Relaxed structures: Pmmn Cu3Ge(001) on I4/mmm ZrH2(101)

4 cells of Cu3Ge(001) on 9 of ZrH2(101), with [2-10] along [11-1]; the film is strained by +2.1% and +0.8% in the plane and −1.3% along its normal. The learned potential PET-MAD placed the film on the substrate, for up to three pairs of terminations. DFT then relaxed up to 6 Å on each side of the interface, with the rest of the substrate held and the rest of the film rigid, and the same atoms of each slab alone.

The interface (72 Cu, 24 Ge, 72 H and 36 Zr atoms), relaxed in r2SCAN+rVV10:
204
Lattice="9.9901 0 0 -4.4469 8.9458 0 0 0 38.4" pbc="T T F"
H 0.93 1.489 7.635
H 4.26 1.489 7.635
H 7.59 1.489 7.635
H -0.552 4.471 7.635
H 2.778 4.471 7.635
H 6.108 4.471 7.635
H -2.034 7.453 7.635
H 1.295 7.453 7.635
H 4.626 7.453 7.635
Zr -0.703 2.496 8.5
Zr 2.627 2.496 8.5
Zr 5.957 2.496 8.5
Zr -2.186 5.478 8.5
Zr 1.144 5.478 8.5
Zr 4.474 5.478 8.5
Zr -3.668 8.46 8.5
Zr -0.338 8.46 8.5
Zr 2.992 8.46 8.5
H 2.429 0.552 9.16
H 5.759 0.552 9.16
H 9.089 0.552 9.16
H 0.947 3.534 9.16
H 4.277 3.534 9.16
H 7.607 3.534 9.16
H -0.535 6.516 9.16
H 2.795 6.516 9.16
H 6.125 6.516 9.16
H -0.929 2.634 10.528
H 2.401 2.634 10.528
H 5.731 2.634 10.528
H -2.412 5.616 10.528
H 0.918 5.616 10.528
H 4.248 5.616 10.528
H -3.894 8.598 10.528
H -0.564 8.598 10.528
H 2.766 8.598 10.528
Zr 2.21 0.69 11.286
Zr 5.54 0.69 11.286
Zr 8.87 0.69 11.286
Zr 0.728 3.672 11.286
Zr 4.058 3.672 11.286
Zr 7.388 3.672 11.286
Zr -0.754 6.654 11.286
Zr 2.576 6.654 11.286
Zr 5.906 6.654 11.286
H 0.546 1.721 11.968
H 3.877 1.721 11.968
H 7.206 1.721 11.968
H -0.936 4.703 11.968
H 2.394 4.703 11.968
H 5.724 4.703 11.968
H -2.418 7.685 11.968
H 0.912 7.685 11.968
H 4.242 7.685 11.968
H 2.021 0.812 13.344
H 5.36 0.787 13.374
H 8.685 0.792 13.356
H 0.558 3.8 13.356
H 3.877 3.797 13.35
H 7.223 3.779 13.354
H -0.917 6.779 13.374
H 2.399 6.768 13.365
H 5.717 6.767 13.35
Zr 3.676 1.844 14.012
Zr 0.333 1.858 14.02
Zr 5.543 4.82 14.045
Zr -2.613 7.817 14.012
Zr 7.022 1.811 14.061
Zr -1.095 4.836 14.06
Zr 2.199 4.848 14.074
Zr 0.748 7.792 14.091
Zr 4.029 7.803 14.074
H 5.375 2.827 14.721
H 2.038 2.87 14.709
H -2.737 5.859 14.721
H -4.261 8.828 14.71
H -1.288 2.863 14.753
H 3.895 5.842 14.774
H 0.565 5.851 14.848
H -0.903 8.815 14.759
H 2.404 8.82 14.848
H 0.278 1.897 16.064
H 3.594 1.892 16.092
H 5.505 4.848 16.117
H -2.688 7.876 16.092
H 6.956 1.85 16.16
H -1.155 4.883 16.16
H 2.128 4.904 16.168
H 0.715 7.816 16.233
H 3.951 7.847 16.168
Zr 1.941 2.898 16.813
Zr 5.289 2.907 16.807
Zr -2.842 5.907 16.807
Zr -4.325 8.908 16.813
H 5.145 0.91 16.938
Zr -1.337 2.898 16.86
Zr 3.916 5.833 16.895
H -1.119 6.924 16.939
Zr -1.051 8.911 16.866
H 8.478 0.971 17.226
H 0.31 3.913 17.226
Zr 0.518 5.896 17.153
Zr 2.348 8.848 17.154
H 3.682 3.894 17.3
H 5.548 6.906 17.3
H 1.772 0.971 17.351
H 6.991 3.928 17.394
H 2.308 6.83 17.648
Cu 0.44 1.798 19
Cu 6.849 4.018 19.089
Ge 1.876 4.159 19.238
Ge 4.509 8.407 19.238
Ge 5.495 1.704 19.26
Ge -1.673 6.26 19.26
Cu 3.024 6.388 19.34
Cu -0.092 8.318 19.251
Cu 3.01 1.751 19.517
Cu -2.821 8.463 19.518
Cu 4.369 4.076 19.633
Cu 5.693 6.212 19.634
Cu 8.003 1.829 19.704
Cu -0.668 3.958 19.704
Cu 0.65 6.12 20.017
Cu 2.207 8.632 20.017
Cu -0.182 0.672 21.237
Cu 1.171 2.857 21.237
Cu 6.169 2.929 21.303
Cu -2.469 5.111 21.303
Cu 4.762 0.696 21.391
Cu 2.574 5.078 21.415
Cu -1.097 7.365 21.391
Cu 3.996 7.373 21.415
Ge 2.274 0.662 21.879
Cu 3.659 2.882 21.933
Cu -3.544 7.379 21.934
Ge -1.315 2.886 21.959
Ge 5.065 5.123 21.989
Ge 1.448 7.364 22.007
Cu 7.338 0.741 22.097
Cu 0.01 5.038 22.097
Cu 0.501 1.761 23.506
Cu 6.859 4.011 23.524
Cu 3.254 6.245 23.544
Cu -0.376 8.494 23.538
Ge 5.462 1.797 23.57
Ge 1.868 3.977 23.565
Ge -1.771 6.248 23.57
Ge 4.668 8.495 23.565
Cu 2.98 1.779 24.251
Cu 7.969 1.769 24.25
Cu -0.629 4.015 24.251
Cu 4.36 4.005 24.25
Cu 0.751 6.242 24.25
Cu 5.751 6.252 24.251
Cu -2.859 8.478 24.25
Cu 2.142 8.488 24.251
Cu -0.21 0.66 25.714
Cu 4.778 0.651 25.714
Cu 1.169 2.887 25.714
Cu 6.171 2.897 25.714
Cu -2.44 5.124 25.714
Cu 2.561 5.133 25.714
Cu -1.048 7.369 25.714
Cu 3.94 7.36 25.714
Ge 2.286 0.655 26.366
Cu 7.28 0.655 26.447
Ge -1.324 2.892 26.366
Cu 3.671 2.892 26.447
Cu 0.062 5.128 26.447
Ge 5.057 5.128 26.366
Cu -3.547 7.364 26.447
Ge 1.448 7.365 26.366
Cu 0.481 1.776 27.921
Cu 6.862 4.013 27.921
Cu 3.252 6.249 27.921
Cu -0.357 8.486 27.921
Ge 5.478 1.774 27.965
Ge 1.869 4.011 27.965
Ge -1.74 6.247 27.965
Ge 4.641 8.483 27.965
Cu 2.964 1.75 28.591
Cu 7.99 1.8 28.592
Cu -0.646 3.987 28.591
Cu 4.381 4.037 28.592
Cu 5.735 6.223 28.591
Cu 0.772 6.273 28.592
Cu -2.838 8.51 28.592
Cu 2.126 8.459 28.591
Cu 4.773 0.635 30.148
Cu -0.197 0.676 30.147
Cu 1.163 2.872 30.148
Cu 6.183 2.913 30.147
Cu -2.446 5.108 30.148
Cu 2.574 5.149 30.147
Cu 3.935 7.345 30.148
Cu -1.035 7.386 30.147
Cu 7.283 0.655 30.691
Cu 3.674 2.892 30.691
Cu 0.064 5.128 30.691
Cu -3.545 7.365 30.691
Ge 2.287 0.655 30.801
Ge -1.322 2.892 30.801
Ge 5.058 5.128 30.801
Ge 1.449 7.365 30.801

The strained slab of Pmmn Cu3Ge(001) alone (72 Cu and 24 Ge atoms), relaxed in r2SCAN+rVV10:
96
Lattice="9.9901 0 0 -4.4469 8.9458 0 0 0 25.6" pbc="T T F"
Ge 5.455 1.785 6.943
Ge 1.846 4.021 6.943
Ge -1.764 6.258 6.943
Ge 4.617 8.494 6.943
Cu 0.46 1.785 7.058
Cu 6.84 4.021 7.058
Cu 3.231 6.258 7.058
Cu -0.378 8.494 7.058
Cu 2.973 1.81 7.608
Cu 7.936 1.759 7.608
Cu -0.636 4.047 7.608
Cu 4.327 3.996 7.608
Cu 0.718 6.232 7.608
Cu 5.744 6.283 7.608
Cu -2.891 8.469 7.608
Cu 2.135 8.52 7.608
Cu -0.247 0.645 9.162
Cu 4.775 0.689 9.162
Cu 1.165 2.925 9.162
Cu 6.134 2.881 9.162
Cu 2.525 5.118 9.162
Cu -2.444 5.161 9.162
Cu -1.085 7.354 9.162
Cu 3.937 7.398 9.162
Ge 2.263 0.667 9.797
Cu 7.259 0.667 9.848
Ge -1.346 2.903 9.797
Cu 3.649 2.903 9.848
Cu 0.04 5.14 9.848
Ge 5.035 5.14 9.797
Cu -3.569 7.376 9.848
Ge 1.426 7.376 9.797
Cu 0.458 1.785 11.329
Cu 6.839 4.021 11.329
Cu 3.23 6.258 11.329
Cu -0.379 8.494 11.329
Ge 5.453 1.785 11.393
Ge 1.844 4.021 11.393
Ge -1.765 6.258 11.393
Ge 4.616 8.494 11.393
Cu 2.958 1.79 12.069
Cu 7.948 1.78 12.069
Cu -0.651 4.026 12.069
Cu 4.338 4.016 12.069
Cu 0.729 6.253 12.069
Cu 5.73 6.263 12.069
Cu -2.88 8.489 12.069
Cu 2.12 8.499 12.069
Cu -0.232 0.671 13.533
Cu 4.756 0.662 13.533
Cu 1.147 2.898 13.533
Cu 6.149 2.908 13.533
Cu -2.462 5.135 13.533
Cu 2.54 5.144 13.533
Cu -1.069 7.38 13.533
Cu 3.919 7.371 13.533
Ge 2.264 0.667 14.185
Ge -1.345 2.903 14.185
Ge 5.036 5.139 14.185
Ge 1.426 7.376 14.185
Cu 7.259 0.666 14.266
Cu 3.65 2.903 14.266
Cu 0.04 5.139 14.266
Cu -3.569 7.375 14.266
Cu 0.459 1.788 15.74
Cu 6.84 4.024 15.74
Cu 3.231 6.26 15.74
Cu -0.378 8.497 15.74
Ge 5.457 1.785 15.784
Ge 1.848 4.022 15.784
Ge -1.762 6.258 15.784
Ge 4.619 8.495 15.784
Cu 2.942 1.761 16.41
Cu 7.968 1.811 16.411
Cu -0.667 3.998 16.41
Cu 4.359 4.048 16.411
Cu 5.714 6.234 16.41
Cu 0.75 6.284 16.411
Cu -2.859 8.521 16.411
Cu 2.104 8.47 16.41
Cu 4.751 0.647 17.966
Cu -0.219 0.687 17.965
Cu 1.142 2.883 17.966
Cu 6.162 2.924 17.965
Cu -2.467 5.119 17.966
Cu 2.553 5.16 17.965
Cu -1.057 7.397 17.965
Cu 3.913 7.356 17.966
Cu 7.261 0.666 18.509
Cu 3.652 2.903 18.509
Cu 0.043 5.139 18.509
Cu -3.566 7.376 18.509
Ge 2.265 0.667 18.619
Ge -1.344 2.903 18.619
Ge 5.037 5.139 18.619
Ge 1.427 7.376 18.619

The interface (72 Cu, 24 Ge, 72 H and 36 Zr atoms), relaxed in r2SCAN+rVV10:
204
Lattice="9.9901 0 0 -4.4469 8.9458 0 0 0 36" pbc="T T F"
H 0.93 1.489 6.524
H 4.26 1.489 6.524
H 7.59 1.489 6.524
H -0.552 4.471 6.524
H 2.778 4.471 6.524
H 6.108 4.471 6.524
H -2.034 7.453 6.524
H 1.295 7.453 6.524
H 4.626 7.453 6.524
Zr -0.703 2.496 7.389
Zr 2.627 2.496 7.389
Zr 5.957 2.496 7.389
Zr -2.186 5.478 7.389
Zr 1.144 5.478 7.389
Zr 4.474 5.478 7.389
Zr -3.668 8.46 7.389
Zr -0.338 8.46 7.389
Zr 2.992 8.46 7.389
H 2.429 0.552 8.048
H 5.759 0.552 8.048
H 9.089 0.552 8.048
H 0.947 3.534 8.048
H 4.277 3.534 8.048
H 7.607 3.534 8.048
H -0.535 6.516 8.048
H 2.795 6.516 8.048
H 6.125 6.516 8.048
H -0.929 2.634 9.417
H 2.401 2.634 9.417
H 5.731 2.634 9.417
H -2.412 5.616 9.417
H 0.918 5.616 9.417
H 4.248 5.616 9.417
H -3.894 8.598 9.417
H -0.564 8.598 9.417
H 2.766 8.598 9.417
Zr 2.21 0.69 10.175
Zr 5.54 0.69 10.175
Zr 8.87 0.69 10.175
Zr 0.728 3.672 10.175
Zr 4.058 3.672 10.175
Zr 7.388 3.672 10.175
Zr -0.754 6.654 10.175
Zr 2.576 6.654 10.175
Zr 5.906 6.654 10.175
H 0.546 1.721 10.857
H 3.877 1.721 10.857
H 7.206 1.721 10.857
H -0.936 4.703 10.857
H 2.394 4.703 10.857
H 5.724 4.703 10.857
H -2.418 7.685 10.857
H 0.912 7.685 10.857
H 4.242 7.685 10.857
H 2.04 0.798 12.241
H 5.354 0.805 12.24
H 8.711 0.787 12.25
H 7.212 3.785 12.235
H -0.938 6.773 12.241
H 0.573 3.776 12.251
H 3.891 3.796 12.254
H 2.416 6.754 12.257
H 5.723 6.751 12.253
Zr 7.02 1.829 12.913
Zr 3.677 1.864 12.929
Zr -1.111 4.826 12.915
Zr -2.631 7.804 12.928
Zr 0.733 7.797 12.909
Zr 0.395 1.821 12.958
Zr 2.236 4.818 12.971
Zr 5.534 4.823 12.968
Zr 4.069 7.777 12.967
H -1.259 2.844 13.57
H 5.378 2.852 13.639
H -2.759 5.841 13.638
H 0.588 5.841 13.644
H -0.916 8.821 13.573
H 2.421 8.799 13.636
H 2.061 2.87 13.707
H 3.905 5.833 13.742
H -4.252 8.804 13.701
H 3.624 1.917 14.988
H 6.977 1.856 14.99
H -1.151 4.856 14.994
H -2.7 7.828 14.982
H 0.646 7.853 14.969
H 0.351 1.851 15.053
H 2.169 4.858 15.099
H 5.483 4.856 15.081
H 4.007 7.824 15.091
Zr -1.333 2.889 15.607
Zr 0.463 5.93 15.746
Zr -1.036 8.894 15.655
Zr 2.288 8.88 15.729
Zr 5.352 2.834 15.76
Zr -2.756 5.877 15.76
Zr 2.037 2.891 15.896
Zr -4.278 8.822 15.877
Zr 3.84 5.876 15.993
H 5.106 0.912 16.059
H -1.143 6.951 16.059
H 2.185 6.91 16.192
H 1.818 0.938 16.323
H 8.481 0.957 16.281
H 0.316 3.904 16.292
H 3.762 3.897 16.321
H 7.083 3.864 16.325
H 5.574 6.834 16.294
Cu 8.561 1.373 17.979
Cu 3.626 1.466 17.981
Cu -0.04 3.612 17.985
Cu -2.324 7.995 17.969
Cu 7.395 3.641 18.217
Cu 4.835 3.758 18.21
Cu 1.517 5.776 18.183
Cu 6.165 5.868 18.209
Cu 2.841 7.962 18.171
Cu 0.277 8.053 18.192
Cu 1.074 1.367 18.441
Ge 6.089 1.383 18.498
Ge -1.147 5.824 18.495
Ge 2.394 3.562 18.745
Ge 5.229 8.144 18.719
Cu 3.836 5.866 18.907
Ge 2.863 0.259 20.114
Cu 7.867 0.326 20.221
Ge -0.796 2.524 20.184
Cu 0.58 4.695 20.227
Cu -2.972 7.022 20.246
Cu 4.203 2.477 20.256
Ge 1.987 6.994 20.313
Ge 5.629 4.734 20.367
Cu 5.334 0.264 20.788
Cu 6.719 2.506 20.805
Cu -1.883 4.753 20.798
Cu -0.488 6.989 20.792
Cu 0.379 0.324 20.899
Cu 1.698 2.452 20.908
Cu 3.069 4.709 20.958
Cu 4.52 7.045 20.965
Cu 3.539 1.353 22.382
Cu 8.519 1.411 22.397
Cu -0.101 3.628 22.398
Cu 4.929 3.592 22.416
Cu 1.27 5.87 22.399
Cu 6.344 5.873 22.414
Cu -2.265 8.112 22.379
Cu 2.672 8.135 22.398
Cu 1.036 1.392 23.111
Ge 6.03 1.392 23.067
Ge 2.421 3.629 23.067
Cu 7.416 3.628 23.111
Ge -1.188 5.865 23.067
Cu 3.807 5.865 23.111
Cu 0.198 8.101 23.111
Ge 5.193 8.102 23.067
Ge 2.84 0.273 24.627
Cu 7.835 0.274 24.583
Ge -0.769 2.51 24.627
Cu 4.226 2.51 24.583
Cu 0.616 4.746 24.583
Ge 5.612 4.746 24.627
Cu -2.993 6.983 24.583
Ge 2.002 6.982 24.627
Cu 0.339 0.269 25.27
Cu 5.34 0.281 25.271
Cu 1.73 2.518 25.271
Cu 6.72 2.505 25.27
Cu 3.11 4.741 25.27
Cu -1.879 4.754 25.271
Cu -0.499 6.978 25.27
Cu 4.502 6.99 25.271
Cu 3.524 1.379 26.819
Cu 8.534 1.406 26.82
Cu -0.086 3.616 26.819
Cu 4.925 3.643 26.82
Cu 1.316 5.879 26.82
Cu 6.295 5.852 26.819
Cu -2.293 8.115 26.82
Cu 2.686 8.089 26.819
Cu 1.034 1.394 27.394
Ge 6.033 1.391 27.41
Ge 2.424 3.627 27.41
Cu 7.415 3.63 27.394
Ge -1.185 5.863 27.41
Cu 3.806 5.867 27.394
Cu 0.196 8.103 27.394
Ge 5.196 8.1 27.41
Cu 7.842 0.268 29.048
Cu 4.232 2.505 29.048
Cu 0.623 4.741 29.048
Cu -2.986 6.978 29.048
Ge 2.846 0.269 29.203
Ge -0.764 2.506 29.203
Ge 5.617 4.742 29.203
Ge 2.008 6.979 29.203
Cu 0.353 0.275 29.517
Cu 5.341 0.265 29.518
Cu 1.732 2.501 29.518
Cu 6.734 2.511 29.517
Cu -1.877 4.738 29.518
Cu 3.124 4.748 29.517
Cu -0.485 6.984 29.517
Cu 4.504 6.974 29.518

The strained slab of Pmmn Cu3Ge(001) alone (72 Cu and 24 Ge atoms), relaxed in r2SCAN+rVV10:
96
Lattice="9.9901 0 0 -4.4469 8.9458 0 0 0 25.6" pbc="T T F"
Cu 3.588 1.361 7.121
Cu 8.578 1.355 7.121
Cu -0.021 3.597 7.121
Cu 4.97 3.59 7.121
Cu 1.361 5.827 7.12
Cu 6.359 5.834 7.121
Cu -2.249 8.064 7.121
Cu 2.751 8.07 7.121
Ge 6.079 1.36 7.448
Ge 2.471 3.596 7.447
Ge -1.139 5.833 7.448
Ge 5.242 8.069 7.448
Cu 1.087 1.358 7.599
Cu 7.468 3.596 7.6
Cu 3.859 5.83 7.598
Cu 0.249 8.067 7.599
Ge 2.875 0.25 9.218
Cu 7.864 0.254 9.245
Ge -0.734 2.486 9.218
Cu 4.254 2.491 9.245
Cu 0.644 4.729 9.245
Ge 5.647 4.723 9.218
Cu -2.963 6.963 9.245
Ge 2.038 6.959 9.218
Cu 0.362 0.235 9.831
Cu 5.378 0.27 9.831
Cu 1.768 2.507 9.831
Cu 6.742 2.472 9.831
Cu -1.84 4.743 9.832
Cu 3.133 4.709 9.831
Cu -0.475 6.947 9.832
Cu 4.54 6.979 9.831
Cu 3.561 1.366 11.369
Cu 8.562 1.376 11.369
Cu -0.047 3.602 11.369
Cu 4.953 3.612 11.369
Cu 1.344 5.848 11.369
Cu 6.333 5.839 11.369
Cu -2.266 8.086 11.369
Cu 2.723 8.075 11.37
Ge 6.062 1.371 12.023
Ge 2.453 3.607 12.023
Ge -1.156 5.843 12.023
Ge 5.225 8.08 12.023
Cu 1.068 1.37 12.067
Cu 7.449 3.606 12.067
Cu 3.839 5.843 12.067
Cu 0.23 8.079 12.067
Cu 7.867 0.252 13.538
Cu 4.258 2.488 13.538
Cu 0.648 4.724 13.538
Cu -2.961 6.961 13.538
Ge 2.872 0.251 13.582
Ge -0.737 2.488 13.582
Ge 5.644 4.724 13.582
Ge 2.034 6.961 13.582
Cu 0.371 0.247 14.225
Cu 5.372 0.259 14.226
Cu 1.762 2.496 14.226
Cu 6.752 2.483 14.225
Cu -1.847 4.732 14.226
Cu 3.142 4.72 14.225
Cu -0.467 6.956 14.225
Cu 4.534 6.969 14.226
Cu 3.556 1.357 15.775
Cu 8.566 1.384 15.775
Cu -0.054 3.594 15.775
Cu 4.957 3.621 15.775
Cu 6.327 5.83 15.775
Cu 1.348 5.857 15.775
Cu -2.261 8.094 15.775
Cu 2.718 8.067 15.775
Cu 1.066 1.372 16.349
Cu 7.447 3.609 16.349
Cu 3.838 5.845 16.349
Cu 0.228 8.081 16.349
Ge 6.066 1.369 16.365
Ge 2.456 3.605 16.365
Ge -1.153 5.841 16.365
Ge 5.228 8.078 16.365
Cu 7.874 0.246 18.003
Cu 4.264 2.483 18.003
Cu 0.655 4.719 18.003
Cu -2.954 6.956 18.003
Ge 2.878 0.248 18.158
Ge -0.732 2.484 18.158
Ge 5.649 4.72 18.158
Ge 2.04 6.957 18.158
Cu 5.373 0.243 18.473
Cu 0.385 0.253 18.472
Cu 1.764 2.479 18.473
Cu 6.766 2.49 18.472
Cu -1.845 4.716 18.473
Cu 3.156 4.726 18.472
Cu -0.453 6.963 18.472
Cu 4.536 6.952 18.473
